Relaxed structures: Sr2SnI6

Hydrostatic pressure was applied to Sr2SnI6. The atoms and the lattice relaxed at each pressure.

Sr2SnI6 (R-3m), relaxed in rev-vdW-DF2 (Quantum ESPRESSO):
{"group": "R-3m", "cell": {"a": 4.658, "c": 62.935}, "sites": [["I", "6c", 0, 0, 0.0809], ["I", "6c", 0, 0, 0.1933], ["I", "6c", 0, 0, 0.3048], ["Sn", "3a", 0, 0, 0], ["Sr", "6c", 0, 0, 0.4438]]}

Sr2SnI6 (R-3m), relaxed in LDA (SIESTA):
{"group": "R-3m", "cell": {"a": 4.56, "c": 60.764}, "sites": [["I", "6c", 0, 0, 0.0803], ["I", "6c", 0, 0, 0.1925], ["I", "6c", 0, 0, 0.3042], ["Sn", "3a", 0, 0, 0], ["Sr", "6c", 0, 0, 0.4439]]}

Sr2SnI6 (R-3m), at 1 GPa, relaxed in HSE06+D3 (VASP):
{"group": "R-3m", "cell": {"a": 4.625, "c": 61.424}, "sites": [["I", "6c", 0, 0, 0.0805], ["I", "6c", 0, 0, 0.1929], ["I", "6c", 0, 0, 0.305], ["Sn", "3a", 0, 0, 0], ["Sr", "6c", 0, 0, 0.4438]]}

Sr2SnI6 (R-3m), at 1 GPa, relaxed in rev-vdW-DF2 (Quantum ESPRESSO):
{"group": "R-3m", "cell": {"a": 4.57, "c": 61.328}, "sites": [["I", "6c", 0, 0, 0.08], ["I", "6c", 0, 0, 0.1922], ["I", "6c", 0, 0, 0.3038], ["Sn", "3a", 0, 0, 0], ["Sr", "6c", 0, 0, 0.4439]]}

Sr2SnI6 (R-3m), at 1 GPa, relaxed in r2SCAN+D3(BJ) (VASP):
{"group": "R-3m", "cell": {"a": 4.592, "c": 61.372}, "sites": [["I", "6c", 0, 0, 0.08], ["I", "6c", 0, 0, 0.1925], ["I", "6c", 0, 0, 0.3045], ["Sn", "3a", 0, 0, 0], ["Sr", "6c", 0, 0, 0.4438]]}

Sr2SnI6 (R-3m), at 1 GPa, relaxed in LDA (SIESTA):
{"group": "R-3m", "cell": {"a": 4.486, "c": 59.738}, "sites": [["I", "6c", 0, 0, 0.0795], ["I", "6c", 0, 0, 0.1917], ["I", "6c", 0, 0, 0.3034], ["Sn", "3a", 0, 0, 0], ["Sr", "6c", 0, 0, 0.4439]]}

Sr2SnI6 (R-3m), at 2 GPa, relaxed in HSE06+D3 (VASP):
{"group": "R-3m", "cell": {"a": 4.551, "c": 60.232}, "sites": [["I", "6c", 0, 0, 0.0797], ["I", "6c", 0, 0, 0.1921], ["I", "6c", 0, 0, 0.3042], ["Sn", "3a", 0, 0, 0], ["Sr", "6c", 0, 0, 0.4438]]}

Sr2SnI6 (R-3m), at 2 GPa, relaxed in rev-vdW-DF2 (Quantum ESPRESSO):
{"group": "R-3m", "cell": {"a": 4.495, "c": 60.563}, "sites": [["I", "6c", 0, 0, 0.0794], ["I", "6c", 0, 0, 0.1915], ["I", "6c", 0, 0, 0.3032], ["Sn", "3a", 0, 0, 0], ["Sr", "6c", 0, 0, 0.4439]]}

Sr2SnI6 (R-3m), at 2 GPa, relaxed in r2SCAN+D3(BJ) (VASP):
{"group": "R-3m", "cell": {"a": 4.521, "c": 60.502}, "sites": [["I", "6c", 0, 0, 0.0794], ["I", "6c", 0, 0, 0.1919], ["I", "6c", 0, 0, 0.3039], ["Sn", "3a", 0, 0, 0], ["Sr", "6c", 0, 0, 0.4438]]}

Sr2SnI6 (R-3m), at 2 GPa, relaxed in LDA (SIESTA):
{"group": "R-3m", "cell": {"a": 4.42, "c": 59.2}, "sites": [["I", "6c", 0, 0, 0.079], ["I", "6c", 0, 0, 0.1911], ["I", "6c", 0, 0, 0.3028], ["Sn", "3a", 0, 0, 0], ["Sr", "6c", 0, 0, 0.444]]}

Sr2SnI6 (R-3m), at 3 GPa, relaxed in HSE06+D3 (VASP):
{"group": "R-3m", "cell": {"a": 4.485, "c": 59.577}, "sites": [["I", "6c", 0, 0, 0.0791], ["I", "6c", 0, 0, 0.1916], ["I", "6c", 0, 0, 0.3036], ["Sn", "3a", 0, 0, 0], ["Sr", "6c", 0, 0, 0.4438]]}

Sr2SnI6 (R-3m), at 3 GPa, relaxed in rev-vdW-DF2 (Quantum ESPRESSO):
{"group": "R-3m", "cell": {"a": 4.427, "c": 60.135}, "sites": [["I", "6c", 0, 0, 0.0789], ["I", "6c", 0, 0, 0.1911], ["I", "6c", 0, 0, 0.3027], ["Sn", "3a", 0, 0, 0], ["Sr", "6c", 0, 0, 0.444]]}

Sr2SnI6 (R-3m), at 3 GPa, relaxed in r2SCAN+D3(BJ) (VASP):
{"group": "R-3m", "cell": {"a": 4.457, "c": 59.993}, "sites": [["I", "6c", 0, 0, 0.079], ["I", "6c", 0, 0, 0.1914], ["I", "6c", 0, 0, 0.3034], ["Sn", "3a", 0, 0, 0], ["Sr", "6c", 0, 0, 0.4438]]}

Sr2SnI6 (R-3m), at 3 GPa, relaxed in LDA (SIESTA):
{"group": "R-3m", "cell": {"a": 4.36, "c": 58.911}, "sites": [["I", "6c", 0, 0, 0.0787], ["I", "6c", 0, 0, 0.1907], ["I", "6c", 0, 0, 0.3024], ["Sn", "3a", 0, 0, 0], ["Sr", "6c", 0, 0, 0.444]]}
